Relaxed structures from a DFT study of interstitial H in amorphous InGaZnO4 of low density (5.24 g/cm³)

They can include metastable forms and reference structures, such as a clean host or a free molecule. Learned potentials proposed many of the starting structures, and made any amorphous part.

A periodic cell (Ga24HIn24O96Zn24, charge -1), relaxed in HSE06:
169
Lattice="13.4954 0 0 0 13.4954 0 0 0 13.4954" pbc="T T T"
In 3.176 8.28 0.042
Zn 11.799 1.683 0.086
O 10.003 9.602 0.077
O 9.871 1.543 0.246
Ga 6.096 7.731 0.244
O 4.659 11.252 0.188
In 8.937 13.215 0.299
O 4.532 1.023 0.379
O 1.965 12.571 0.427
Ga 0.827 6.042 0.636
O 12.827 10.417 0.641
O 12.988 0.203 0.653
O 0.641 4.177 0.744
O 5.979 5.921 0.657
O 2.625 6.349 0.656
Zn 8.662 2.872 0.84
O 2.141 9.558 1.133
Ga 11.093 10.559 1.127
In 5.815 12.657 1.116
Zn 2.227 2.929 1.17
Zn 9.002 8.295 1.185
O 10.589 12.293 1.156
Zn 3.07 11.191 1.354
O 4.805 8.058 1.575
Zn 0.377 9.14 1.607
O 13.447 7.107 1.832
O 7.801 12.44 1.818
Zn 1.072 0.037 1.888
In 4.255 5.746 1.858
O 3.616 3.783 2.019
O 11.95 2.117 2.126
Zn 13.194 3.564 2.339
In 11.682 0.011 2.391
O 10.249 7.493 2.379
In 4.468 1.928 2.515
Zn 11.709 6.394 2.619
O 2.097 1.478 2.651
O 8.879 3.226 2.689
O 5.087 0.029 2.882
O 11.586 4.527 2.936
O 8.515 9.393 2.892
O 6.096 10.836 2.931
Zn 4.893 9.291 3.042
O 11.252 10.206 2.987
O 6.045 3.152 3.08
Ga 7.915 11.099 3.083
O 13.303 12.545 3.236
Ga 10.56 2.743 3.269
O 3.446 10.836 3.358
O 10.206 0.842 3.549
Ga 10.113 8.854 3.599
O 0.404 9.538 3.601
O 4.565 5.916 3.842
Zn 0.557 7.504 3.922
Ga 12.752 10.911 3.893
Ga 7.602 2.848 3.96
O 0.458 3.619 4.175
O 2.336 7.817 4.276
In 4.943 12.013 4.254
Zn 2.216 9.78 4.432
O 8.977 11.81 4.433
In 1.844 2.228 4.577
O 12.509 6.604 4.572
Ga 8.98 0.13 4.7
O 3.895 2.534 4.75
In 5.161 4.228 4.771
O 5.024 8.662 4.935
O 7.681 1.34 4.991
In 12.227 4.474 4.993
O 10.602 3.17 5.077
O 10.348 8.413 5.338
O 7.148 3.974 5.413
In 3.795 7.033 5.456
O 12.244 11.094 5.641
O 6.388 11.2 5.655
Zn 10.395 11.609 5.907
Ga 6.223 9.424 6.024
O 4.322 12.951 6.021
O 2.015 1.021 6.251
Zn 4.217 1.374 6.265
O 2.044 10.606 6.289
O 9.902 13.494 6.351
O 4.48 5.3 6.502
In 11.865 7.289 6.468
Zn 10.452 1.913 6.575
O 7.562 8.388 6.726
Ga 9.319 8.795 6.814
Zn 2.477 12.527 6.769
O 12.162 5.241 6.928
O 12.266 2.227 7.081
O 13.453 8.414 7.094
In 7.271 2.95 7.171
O 2.918 7.802 7.22
In 0.056 10.589 7.206
O 9.655 10.51 7.339
In 5.677 11.95 7.464
O 5.406 2.057 7.594
In 0.504 1.247 7.697
In 3.376 9.734 7.84
O 5.478 9.737 7.774
O 0.969 3.36 7.874
Ga 12.685 3.827 7.949
O 10.418 7.786 7.903
O 0.794 12.605 7.894
Zn 8.826 0.014 8.02
O 8.931 2.078 7.989
Ga 1.312 7.724 8.135
Ga 5.057 5.27 8.243
O 3.702 11.819 8.337
O 6.963 13.193 8.344
O 6.786 4.595 8.464
Zn 6.71 8.056 8.505
O 12.32 10.933 8.844
Zn 1.995 4.509 8.894
O 5.253 6.947 8.987
Ga 10.502 10.789 8.967
O 1.665 9.364 9.051
O 1.18 6.265 9.184
O 3.875 4.274 9.279
O 9.937 12.502 9.282
In 5.651 1.081 9.409
O 8.187 7.217 9.517
O 13.29 1.046 9.647
O 11.967 3.749 9.616
Ga 9.968 7.764 9.725
Ga 7.657 5.469 9.892
In 0.048 12.441 9.919
Zn 8.816 2.461 10.065
O 9.809 9.568 10.209
Ga 3.639 12.103 10.181
O 9.036 4.361 10.306
Zn 10.801 5.055 10.352
Ga 12.067 2.108 10.47
O 5.279 12.824 10.522
O 7.11 1.77 10.648
O 10.377 1.434 10.694
O 11.066 6.815 10.752
O 3.592 10.383 10.832
O 2.259 13.111 10.793
O 4.211 1.74 10.927
Zn 4.798 6.794 10.883
Ga 1.841 9.736 10.889
Ga 10.408 13.096 10.948
Ga 3.702 3.514 10.978
O 1.882 4.028 11.085
In 2.2 6.382 11.093
O 6.478 5.753 11.284
O 0.624 10.992 11.304
O 6.908 10.55 11.404
Zn 7.024 12.469 11.363
O 12.112 12.75 11.499
O 9.098 12.225 11.933
H 13.049 6.467 11.992
O 1.763 8.296 11.961
In 8.726 9.941 12.021
Zn 5.151 10.229 12.073
O 12.546 2.757 12.15
O 0.303 5.948 12.324
In 5.928 1.865 12.442
Ga 0.731 3.4 12.387
O 4.933 8.231 12.356
In 2.964 0.462 12.543
O 4.728 3.797 12.455
Ga 6.255 4.759 12.783
O 6.949 0.081 13.023
In 0.004 12.001 13.014
O 1.784 2.058 13.057
O 7.264 3.319 13.23
O 7.716 8.332 13.327
